Relaxed structures from a DFT study of EtNH2 adsorbed on Ir(111), with a quarter layer of O in fcc hollows (2×2)

They can include metastable forms and reference structures, such as a clean host or a free molecule. Learned potentials proposed many of the starting structures, and made any amorphous part.

A slab (C2H7Ir64NO4), relaxed in r2SCAN+rVV10 with the first 32 atoms held:
78
Lattice="10.8437 0 0 -5.4218 9.3909 0 0 0 29" pbc="T T F"
Ir 0 1.565 5
Ir 2.711 1.565 5
Ir 5.422 1.565 5
Ir 8.133 1.565 5
Ir -1.355 3.913 5
Ir 1.355 3.913 5
Ir 4.066 3.913 5
Ir 6.777 3.913 5
Ir -2.711 6.261 5
Ir 0 6.261 5
Ir 2.711 6.261 5
Ir 5.422 6.261 5
Ir -4.066 8.608 5
Ir -1.355 8.608 5
Ir 1.355 8.608 5
Ir 4.066 8.608 5
Ir 1.355 0.783 7.213
Ir 4.066 0.783 7.213
Ir 6.777 0.783 7.213
Ir 9.488 0.783 7.213
Ir 0 3.13 7.213
Ir 2.711 3.13 7.213
Ir 5.422 3.13 7.213
Ir 8.133 3.13 7.213
Ir -1.355 5.478 7.213
Ir 1.355 5.478 7.213
Ir 4.066 5.478 7.213
Ir 6.777 5.478 7.213
Ir -2.711 7.826 7.213
Ir 0 7.826 7.213
Ir 2.711 7.826 7.213
Ir 5.422 7.826 7.213
Ir -1.352 2.348 9.381
Ir 1.362 2.346 9.405
Ir 4.073 2.349 9.384
Ir 6.78 2.341 9.401
Ir -2.704 4.689 9.38
Ir 0 4.689 9.377
Ir 2.719 4.693 9.379
Ir 5.423 4.692 9.383
Ir -4.065 7.044 9.382
Ir -1.349 7.042 9.397
Ir 1.358 7.05 9.4
Ir 4.065 7.043 9.402
Ir -5.418 9.387 9.378
Ir -2.711 9.386 9.378
Ir 0.01 9.384 9.395
Ir 2.701 9.382 9.411
Ir 0.069 1.602 11.631
Ir 2.664 1.595 11.633
Ir 5.474 1.61 11.628
Ir 8.08 1.608 11.624
Ir -1.352 3.909 11.561
Ir 1.359 3.858 11.633
Ir 4.067 3.912 11.56
Ir 6.778 3.854 11.632
Ir -2.665 6.285 11.628
Ir -0.069 6.272 11.607
Ir 2.772 6.279 11.624
Ir 5.369 6.29 11.636
Ir -1.382 8.539 11.61
Ir 4.078 8.544 11.625
Ir -4.067 8.609 11.558
Ir 1.35 8.602 11.657
O 9.508 0.796 12.831
O 6.778 5.477 12.85
O 4.079 0.769 12.857
O 1.35 5.496 12.862
N 1.126 8.463 13.783
H 1.06 7.462 13.973
H 0.2 8.851 13.968
H 7.586 0.739 14.489
H 3.073 8.626 14.517
C 2.098 9.068 14.725
C 1.672 8.837 16.162
H 1.61 7.77 16.389
H 0.699 9.291 16.366
H 2.399 9.283 16.84

A slab (C2H7Ir64NO4), relaxed in r2SCAN+rVV10 with the first 32 atoms held:
78
Lattice="10.8437 0 0 -5.4218 9.3909 0 0 0 29" pbc="T T F"
Ir 0 1.565 5
Ir 2.711 1.565 5
Ir 5.422 1.565 5
Ir 8.133 1.565 5
Ir -1.355 3.913 5
Ir 1.355 3.913 5
Ir 4.066 3.913 5
Ir 6.777 3.913 5
Ir -2.711 6.261 5
Ir 0 6.261 5
Ir 2.711 6.261 5
Ir 5.422 6.261 5
Ir -4.066 8.608 5
Ir -1.355 8.608 5
Ir 1.355 8.608 5
Ir 4.066 8.608 5
Ir 1.355 0.783 7.213
Ir 4.066 0.783 7.213
Ir 6.777 0.783 7.213
Ir 9.488 0.783 7.213
Ir 0 3.13 7.213
Ir 2.711 3.13 7.213
Ir 5.422 3.13 7.213
Ir 8.133 3.13 7.213
Ir -1.355 5.478 7.213
Ir 1.355 5.478 7.213
Ir 4.066 5.478 7.213
Ir 6.777 5.478 7.213
Ir -2.711 7.826 7.213
Ir 0 7.826 7.213
Ir 2.711 7.826 7.213
Ir 5.422 7.826 7.213
Ir 1.357 2.347 9.405
Ir 4.072 2.346 9.383
Ir 6.782 2.341 9.4
Ir -1.353 2.35 9.382
Ir -2.704 4.691 9.38
Ir -0.001 4.692 9.382
Ir 2.719 4.691 9.373
Ir 5.423 4.69 9.382
Ir -4.061 7.044 9.382
Ir -1.347 7.042 9.4
Ir 1.359 7.05 9.4
Ir 4.067 7.043 9.399
Ir -5.414 9.387 9.374
Ir -2.707 9.386 9.382
Ir 0.016 9.382 9.404
Ir 2.707 9.384 9.401
Ir 0.046 1.592 11.633
Ir 2.64 1.606 11.633
Ir 5.477 1.611 11.627
Ir 8.082 1.608 11.625
Ir -1.352 3.911 11.563
Ir 1.355 3.859 11.633
Ir 4.067 3.909 11.558
Ir 6.779 3.854 11.632
Ir -2.659 6.289 11.632
Ir -0.063 6.283 11.624
Ir 2.779 6.269 11.607
Ir 5.375 6.287 11.632
Ir -1.368 8.538 11.626
Ir 4.092 8.545 11.609
Ir -4.063 8.609 11.558
Ir 1.365 8.602 11.658
O 4.047 0.794 12.825
O 6.779 5.477 12.849
O 9.473 0.771 12.862
O 1.358 5.497 12.862
N 1.58 8.471 13.786
H 1.706 7.475 13.968
H 2.477 8.916 13.985
H 5.877 0.676 14.525
H -0.388 8.526 14.477
C 0.561 9.001 14.725
C 0.962 8.734 16.163
H 1.057 7.662 16.354
H 1.912 9.214 16.406
H 0.203 9.129 16.839

A slab (C2H7Ir64NO4), relaxed in r2SCAN+rVV10 with the first 32 atoms held:
78
Lattice="10.8437 0 0 -5.4218 9.3909 0 0 0 29" pbc="T T F"
Ir 0 1.565 5
Ir 2.711 1.565 5
Ir 5.422 1.565 5
Ir 8.133 1.565 5
Ir -1.355 3.913 5
Ir 1.355 3.913 5
Ir 4.066 3.913 5
Ir 6.777 3.913 5
Ir -2.711 6.261 5
Ir 0 6.261 5
Ir 2.711 6.261 5
Ir 5.422 6.261 5
Ir -4.066 8.608 5
Ir -1.355 8.608 5
Ir 1.355 8.608 5
Ir 4.066 8.608 5
Ir 1.355 0.783 7.213
Ir 4.066 0.783 7.213
Ir 6.777 0.783 7.213
Ir 9.488 0.783 7.213
Ir 0 3.13 7.213
Ir 2.711 3.13 7.213
Ir 5.422 3.13 7.213
Ir 8.133 3.13 7.213
Ir -1.355 5.478 7.213
Ir 1.355 5.478 7.213
Ir 4.066 5.478 7.213
Ir 6.777 5.478 7.213
Ir -2.711 7.826 7.213
Ir 0 7.826 7.213
Ir 2.711 7.826 7.213
Ir 5.422 7.826 7.213
Ir -1.352 2.349 9.381
Ir 1.361 2.346 9.404
Ir 4.073 2.349 9.383
Ir 6.781 2.341 9.4
Ir -2.703 4.691 9.38
Ir 0 4.69 9.379
Ir 2.719 4.692 9.377
Ir 5.423 4.692 9.382
Ir -4.064 7.044 9.383
Ir -1.349 7.043 9.399
Ir 1.358 7.049 9.399
Ir 4.065 7.044 9.401
Ir -5.417 9.386 9.378
Ir -2.711 9.387 9.379
Ir 0.011 9.384 9.396
Ir 2.702 9.382 9.409
Ir 0.063 1.599 11.631
Ir 2.662 1.595 11.634
Ir 5.472 1.61 11.622
Ir 8.085 1.606 11.618
Ir -1.351 3.91 11.561
Ir 1.359 3.856 11.633
Ir 4.068 3.911 11.559
Ir 6.78 3.853 11.631
Ir -2.663 6.286 11.63
Ir -0.066 6.277 11.615
Ir 2.774 6.277 11.619
Ir 5.37 6.289 11.634
Ir -1.379 8.54 11.617
Ir 4.078 8.544 11.629
Ir -4.067 8.609 11.558
Ir 1.352 8.608 11.659
O 9.501 0.787 12.842
O 6.778 5.475 12.85
O 4.075 0.773 12.853
O 1.354 5.491 12.857
N 1.21 8.455 13.792
H 1.754 7.63 14.041
H 0.236 8.202 13.957
H 6.393 1.049 14.385
H 8.036 0.428 14.525
C 6.987 0.189 14.695
C 1.296 9.21 16.141
H 0.241 8.976 16.3
H 1.892 8.347 16.449
H 6.978 0.655 16.791

A slab (C2H7Ir64NO4), relaxed in r2SCAN+rVV10 with the first 32 atoms held:
78
Lattice="10.8437 0 0 -5.4218 9.3909 0 0 0 29" pbc="T T F"
Ir 0 1.565 5
Ir 2.711 1.565 5
Ir 5.422 1.565 5
Ir 8.133 1.565 5
Ir -1.355 3.913 5
Ir 1.355 3.913 5
Ir 4.066 3.913 5
Ir 6.777 3.913 5
Ir -2.711 6.261 5
Ir 0 6.261 5
Ir 2.711 6.261 5
Ir 5.422 6.261 5
Ir -4.066 8.608 5
Ir -1.355 8.608 5
Ir 1.355 8.608 5
Ir 4.066 8.608 5
Ir 1.355 0.783 7.213
Ir 4.066 0.783 7.213
Ir 6.777 0.783 7.213
Ir 9.488 0.783 7.213
Ir 0 3.13 7.213
Ir 2.711 3.13 7.213
Ir 5.422 3.13 7.213
Ir 8.133 3.13 7.213
Ir -1.355 5.478 7.213
Ir 1.355 5.478 7.213
Ir 4.066 5.478 7.213
Ir 6.777 5.478 7.213
Ir -2.711 7.826 7.213
Ir 0 7.826 7.213
Ir 2.711 7.826 7.213
Ir 5.422 7.826 7.213
Ir -1.353 2.348 9.381
Ir 1.362 2.346 9.405
Ir 4.073 2.349 9.384
Ir 6.78 2.341 9.4
Ir -2.704 4.69 9.379
Ir 0 4.69 9.377
Ir 2.719 4.693 9.378
Ir 5.423 4.692 9.382
Ir -4.064 7.044 9.382
Ir -1.349 7.043 9.397
Ir 1.358 7.05 9.401
Ir 4.065 7.043 9.401
Ir -5.418 9.387 9.378
Ir -2.711 9.387 9.378
Ir 0.011 9.384 9.396
Ir 2.701 9.381 9.41
Ir 0.067 1.601 11.632
Ir 2.664 1.595 11.634
Ir 5.471 1.609 11.623
Ir 8.084 1.605 11.618
Ir -1.352 3.909 11.561
Ir 1.359 3.857 11.632
Ir 4.067 3.912 11.559
Ir 6.778 3.854 11.63
Ir -2.665 6.285 11.629
Ir -0.069 6.273 11.606
Ir 2.773 6.279 11.622
Ir 5.37 6.29 11.635
Ir -1.38 8.54 11.612
Ir 4.078 8.544 11.624
Ir -4.067 8.609 11.558
Ir 1.352 8.605 11.67
O 9.506 0.793 12.835
O 6.777 5.476 12.849
O 4.079 0.769 12.858
O 1.351 5.495 12.86
N 1.135 8.412 13.809
H 1.095 7.4 13.925
H 0.197 8.761 14.007
H 7.312 1.66 14.238
H 3.091 8.842 14.441
C 2.079 8.973 14.819
C 7.201 1.032 15.125
H 6.183 1.155 15.503
H 1.974 8.368 15.725
H 7.894 1.399 15.883

A slab (C2H7Ir64NO4), relaxed in rev-vdW-DF2 with the first 32 atoms held:
78
Lattice="10.9141 0 0 -5.4571 9.4519 0 0 0 29.1885" pbc="T T F"
Ir 0 1.575 5.033
Ir 2.729 1.575 5.033
Ir 5.457 1.575 5.033
Ir 8.186 1.575 5.033
Ir -1.364 3.938 5.033
Ir 1.364 3.938 5.033
Ir 4.092 3.938 5.033
Ir 6.821 3.938 5.033
Ir -2.729 6.302 5.033
Ir 0 6.302 5.033
Ir 2.729 6.302 5.033
Ir 5.457 6.302 5.033
Ir -4.092 8.664 5.033
Ir -1.364 8.664 5.033
Ir 1.364 8.664 5.033
Ir 4.092 8.664 5.033
Ir 1.364 0.788 7.26
Ir 4.092 0.788 7.26
Ir 6.821 0.788 7.26
Ir 9.55 0.788 7.26
Ir 0 3.15 7.26
Ir 2.729 3.15 7.26
Ir 5.457 3.15 7.26
Ir 8.186 3.15 7.26
Ir -1.364 5.514 7.26
Ir 1.364 5.514 7.26
Ir 4.092 5.514 7.26
Ir 6.821 5.514 7.26
Ir -2.729 7.877 7.26
Ir 0 7.877 7.26
Ir 2.729 7.877 7.26
Ir 5.457 7.877 7.26
Ir -1.362 2.362 9.442
Ir 4.099 2.364 9.445
Ir -2.723 4.721 9.441
Ir 0 4.721 9.439
Ir 2.735 4.725 9.44
Ir 5.458 4.724 9.444
Ir -4.092 7.089 9.444
Ir -5.455 9.449 9.439
Ir -2.729 9.448 9.44
Ir 1.371 2.362 9.473
Ir 6.824 2.357 9.468
Ir -1.359 7.088 9.465
Ir 1.366 7.097 9.462
Ir 4.091 7.089 9.469
Ir 0.009 9.446 9.456
Ir 2.717 9.443 9.473
Ir -1.361 3.935 11.635
Ir 4.093 3.937 11.634
Ir -4.094 8.665 11.632
Ir 0.062 1.609 11.703
Ir 2.687 1.601 11.706
Ir 5.503 1.619 11.699
Ir 8.139 1.615 11.697
Ir 1.367 3.889 11.705
Ir 6.822 3.884 11.705
Ir -2.687 6.324 11.701
Ir -0.063 6.309 11.679
Ir 2.785 6.317 11.696
Ir 5.409 6.329 11.709
Ir -1.393 8.602 11.681
Ir 4.106 8.607 11.696
Ir 1.36 8.659 11.732
O 9.57 0.801 12.928
O 6.822 5.512 12.943
O 4.111 0.773 12.954
O 1.36 5.533 12.956
N 1.124 8.527 13.873
H 1.002 7.519 14.054
H 0.213 8.969 14.062
H 7.695 0.689 14.621
H 3.094 8.591 14.594
C 2.132 9.068 14.826
C 1.712 8.809 16.265
H 1.617 7.731 16.468
H 0.751 9.293 16.496
H 2.467 9.215 16.953

A slab (C2H7Ir64NO4), relaxed in vdW-DF2 with the first 32 atoms held:
78
Lattice="11.2731 0 0 -5.6365 9.7628 0 0 0 30.1484" pbc="T T F"
Ir 0 1.627 5.198
Ir 2.818 1.627 5.198
Ir 5.637 1.627 5.198
Ir 8.455 1.627 5.198
Ir -1.409 4.068 5.198
Ir 1.409 4.068 5.198
Ir 4.227 4.068 5.198
Ir 7.045 4.068 5.198
Ir -2.818 6.509 5.198
Ir 0 6.509 5.198
Ir 2.818 6.509 5.198
Ir 5.637 6.509 5.198
Ir -4.227 8.949 5.198
Ir -1.409 8.949 5.198
Ir 1.409 8.949 5.198
Ir 4.227 8.949 5.198
Ir 1.409 0.814 7.499
Ir 4.227 0.814 7.499
Ir 7.045 0.814 7.499
Ir 9.864 0.814 7.499
Ir 0 3.254 7.499
Ir 2.818 3.254 7.499
Ir 5.637 3.254 7.499
Ir 8.455 3.254 7.499
Ir -1.409 5.695 7.499
Ir 1.409 5.695 7.499
Ir 4.227 5.695 7.499
Ir 7.045 5.695 7.499
Ir -2.818 8.136 7.499
Ir 0 8.136 7.499
Ir 2.818 8.136 7.499
Ir 5.637 8.136 7.499
Ir -1.408 2.44 9.743
Ir 4.231 2.441 9.745
Ir -2.811 4.876 9.739
Ir 0 4.878 9.739
Ir 2.826 4.879 9.739
Ir 5.637 4.88 9.743
Ir -4.228 7.323 9.743
Ir -5.633 9.758 9.739
Ir -2.818 9.761 9.741
Ir 1.412 2.441 9.774
Ir 7.044 2.437 9.767
Ir -1.407 7.324 9.762
Ir 1.41 7.33 9.769
Ir 4.222 7.324 9.767
Ir 0.011 9.755 9.76
Ir 2.805 9.754 9.78
Ir -1.402 4.063 12.005
Ir 4.231 4.067 12.005
Ir -4.226 8.952 12.002
Ir 0.109 1.689 12.113
Ir 2.732 1.685 12.117
Ir 5.723 1.701 12.103
Ir 8.358 1.703 12.096
Ir 1.417 3.971 12.117
Ir 7.047 3.979 12.111
Ir -2.745 6.549 12.106
Ir -0.116 6.543 12.083
Ir 2.921 6.545 12.101
Ir 5.551 6.557 12.114
Ir -1.44 8.835 12.086
Ir 4.246 8.836 12.096
Ir 1.41 8.946 12.115
O 9.875 0.823 13.228
O 4.244 0.798 13.265
O 1.401 5.717 13.269
O 7.043 5.696 13.28
N 1.187 8.835 14.352
H 1.049 7.84 14.543
H 0.293 9.293 14.544
H 7.991 0.67 15.079
H 3.166 8.872 15.074
C 2.227 9.375 15.302
C 1.817 9.156 16.764
H 1.697 8.093 16.987
H 0.877 9.667 16.992
H 2.587 9.556 17.427
